Relaxed structures from a DFT study of the reaction NH2* + H* → NH3(g) (recombinative desorption) at two neighbouring top atoms (Ga-NH2 and Ga-H) on otherwise H-covered GaN(0001), with one Al atom in the nearest like top site that isn't bonded to the site

They can include metastable forms and reference structures, such as a clean host or a free molecule. Learned potentials proposed many of the starting structures, and made any amorphous part.

A slab (AlB3F9Ga47H19N49), relaxed in r2SCAN+rVV10 with the first 45 atoms held:
128
Lattice="11.0051 0 0 -5.5026 9.5307 0 0 0 25" pbc="T T F"
F 3.091 1.156 6
F 8.459 2.099 6
F -0.544 3.099 6
F -2.412 4.332 6
F 2.956 5.276 6
F 4.958 6.276 6
F 3.091 7.509 6
F -2.546 8.453 6
F -0.544 9.453 6
B 3.668 0 6.457
B -1.834 3.177 6.457
B 3.668 6.354 6.457
H 9.171 0 6.987
H 0.917 1.588 6.987
H 6.42 1.588 6.987
H 3.668 3.177 6.987
H 0.917 4.765 6.987
H 6.42 4.765 6.987
H -1.834 6.354 6.987
H -4.585 7.942 6.987
H 0.917 7.942 6.987
N 3.668 0 7.997
N 9.171 0 7.997
N 0.917 1.588 7.997
N 6.42 1.588 7.997
N -1.834 3.177 7.997
N 3.668 3.177 7.997
N 0.917 4.765 7.997
N 6.42 4.765 7.997
N -1.834 6.354 7.997
N 3.668 6.354 7.997
N -4.585 7.942 7.997
N 0.917 7.942 7.997
Ga 1.834 0 8.635
Ga 7.337 0 8.635
Ga -0.917 1.588 8.635
Ga 4.586 1.588 8.635
Ga 1.834 3.177 8.635
Ga 7.337 3.177 8.635
Ga -0.917 4.765 8.635
Ga 4.585 4.765 8.635
Ga -3.668 6.354 8.635
Ga 1.834 6.354 8.635
Ga -0.917 7.942 8.635
Ga 4.585 7.942 8.635
N 4.587 1.589 10.579
N 10.09 1.576 10.585
N 1.83 3.177 10.565
N 7.336 3.165 10.575
N -0.918 4.769 10.581
N 4.589 4.762 10.576
N -3.666 6.366 10.561
N 1.823 6.356 10.573
N -0.912 7.946 10.584
N 4.587 7.952 10.573
N -3.672 9.528 10.588
N 1.837 9.529 10.574
Ga 3.668 0.002 11.236
Ga 0.917 1.587 11.229
Ga 6.416 1.582 11.231
Ga -1.83 3.17 11.22
Ga 3.664 3.173 11.215
Ga 0.918 4.769 11.227
Ga 6.436 4.768 11.195
Ga -1.833 6.361 11.22
Ga 3.662 6.365 11.207
Ga 0.921 7.943 11.239
Ga 6.408 7.944 11.241
Ga 3.669 9.522 11.249
N 3.655 3.179 13.149
N 6.461 4.775 13.114
N 3.657 6.363 13.144
N 3.668 0.011 13.216
N 0.921 1.592 13.169
N 6.408 1.579 13.175
N 9.177 3.163 13.184
N 0.919 4.767 13.162
N -1.834 6.369 13.154
N 0.928 7.945 13.177
N 6.396 7.938 13.183
N 3.664 9.509 13.195
Ga 4.619 4.779 13.703
Ga 10.104 1.548 13.814
Ga 4.586 1.634 13.825
Ga 1.825 3.185 13.836
Ga 7.313 3.178 13.78
Ga -0.911 4.791 13.782
Ga -3.663 6.362 13.833
Ga 1.835 6.35 13.838
Ga -0.894 7.924 13.817
Ga -3.705 9.523 13.817
Ga 4.567 7.915 13.888
Ga 1.833 9.526 13.873
N 4.695 4.765 15.576
N 7.313 3.131 15.745
N -0.947 4.783 15.733
N -3.653 6.368 15.743
N 7.304 0.041 15.793
N -0.893 1.548 15.781
N 1.824 3.196 15.768
N 1.812 6.338 15.773
N -0.902 7.945 15.779
N -3.699 9.527 15.778
N 4.589 1.666 15.861
N 4.543 7.878 15.852
Ga 9.169 3.154 16.026
Ga 3.662 0.02 16.066
Ga 3.65 3.361 16.364
Ga 6.457 4.78 16.417
Ga 3.652 6.197 16.36
Ga 0.938 1.606 16.524
Al 6.431 1.589 16.464
Ga 0.866 4.769 16.486
Ga -1.863 6.366 16.51
Ga 6.406 7.902 16.528
Ga 0.944 7.954 16.523
Ga 3.633 9.5 16.547
N 3.531 4.773 17.879
H 0.732 4.735 18.035
H 6.39 4.755 17.975
H 9.166 0.028 18.096
H 0.983 1.617 18.076
H 6.417 1.655 18.057
H -1.821 6.34 18.058
H -4.544 7.921 18.079
H 0.942 7.912 18.074
H 4.391 4.775 18.426
H 2.748 4.78 18.527

A slab (AlB3F9Ga47H16N48), relaxed in r2SCAN+rVV10 with the first 45 atoms held:
124
Lattice="11.0051 0 0 -5.5026 9.5307 0 0 0 25" pbc="T T F"
F 3.091 1.156 6
F 8.459 2.099 6
F -0.544 3.099 6
F -2.412 4.332 6
F 2.956 5.276 6
F 4.958 6.276 6
F 3.091 7.509 6
F -2.546 8.453 6
F -0.544 9.453 6
B 3.668 0 6.457
B -1.834 3.177 6.457
B 3.668 6.354 6.457
H 9.171 0 6.987
H 0.917 1.588 6.987
H 6.42 1.588 6.987
H 3.668 3.177 6.987
H 0.917 4.765 6.987
H 6.42 4.765 6.987
H -1.834 6.354 6.987
H -4.585 7.942 6.987
H 0.917 7.942 6.987
N 3.668 0 7.997
N 9.171 0 7.997
N 0.917 1.588 7.997
N 6.42 1.588 7.997
N -1.834 3.177 7.997
N 3.668 3.177 7.997
N 0.917 4.765 7.997
N 6.42 4.765 7.997
N -1.834 6.354 7.997
N 3.668 6.354 7.997
N -4.585 7.942 7.997
N 0.917 7.942 7.997
Ga 1.834 0 8.635
Ga 7.337 0 8.635
Ga -0.917 1.588 8.635
Ga 4.586 1.588 8.635
Ga 1.834 3.177 8.635
Ga 7.337 3.177 8.635
Ga -0.917 4.765 8.635
Ga 4.585 4.765 8.635
Ga -3.668 6.354 8.635
Ga 1.834 6.354 8.635
Ga -0.917 7.942 8.635
Ga 4.585 7.942 8.635
N 7.338 0 10.565
N -0.916 1.585 10.577
N 4.588 1.593 10.583
N 1.834 3.177 10.57
N 7.336 3.177 10.58
N -0.919 4.769 10.577
N 4.588 4.761 10.585
N -3.667 6.353 10.565
N 1.829 6.357 10.578
N -0.914 7.937 10.578
N 4.587 7.948 10.578
N -3.674 9.529 10.576
Ga 9.171 0.003 11.232
Ga 0.913 1.584 11.228
Ga 6.427 1.588 11.222
Ga -1.83 3.174 11.233
Ga 3.666 3.176 11.228
Ga 0.911 4.77 11.219
Ga 6.427 4.766 11.225
Ga -1.835 6.354 11.231
Ga 3.667 6.359 11.219
Ga 0.916 7.947 11.229
Ga 6.42 7.94 11.227
Ga -1.838 9.525 11.218
N 9.168 0.001 13.164
N 0.913 1.586 13.158
N 6.436 1.583 13.159
N -1.828 3.174 13.194
N 3.663 3.173 13.185
N 0.904 4.772 13.15
N 6.432 4.77 13.165
N -1.841 6.358 13.167
N 3.665 6.356 13.187
N 6.421 7.933 13.156
N 0.919 7.953 13.164
N -1.837 9.524 13.179
Ga 4.611 1.577 13.757
Ga 1.787 3.179 13.826
Ga 7.325 3.177 13.815
Ga -0.914 4.789 13.818
Ga 4.612 4.765 13.771
Ga 1.8 6.356 13.806
Ga -0.904 7.922 13.82
Ga 4.604 7.972 13.806
Ga -3.702 9.529 13.833
Ga -0.897 1.558 13.858
Ga -3.665 6.362 13.862
Ga 1.846 9.526 13.864
N 1.81 3.22 15.746
N 7.313 0.037 15.775
N 4.636 1.589 15.77
N 10.104 1.555 15.801
N 7.307 3.152 15.778
N -0.912 4.783 15.776
N 4.61 4.758 15.786
N 7.336 6.336 15.768
N 1.805 6.376 15.759
N -0.897 7.929 15.776
N 4.595 7.961 15.758
N -3.689 9.502 15.762
Ga 3.654 6.376 16.045
Ga -1.816 3.154 16.078
Ga 3.626 3.159 16.091
Ga -1.861 9.517 16.09
Ga 9.152 0.011 16.535
Al 6.452 1.577 16.451
Ga 0.92 4.769 16.531
Ga 6.467 4.777 16.54
Ga -1.857 6.358 16.527
Ga -4.572 7.924 16.524
Ga 0.932 7.985 16.533
Ga 0.981 1.591 16.901
H 6.374 1.612 18.039
H 6.4 4.747 18.084
H 0.946 4.851 18.073
H -1.835 6.362 18.074
H 0.928 7.931 18.077
H 6.383 7.87 18.069
H 3.624 9.439 18.078
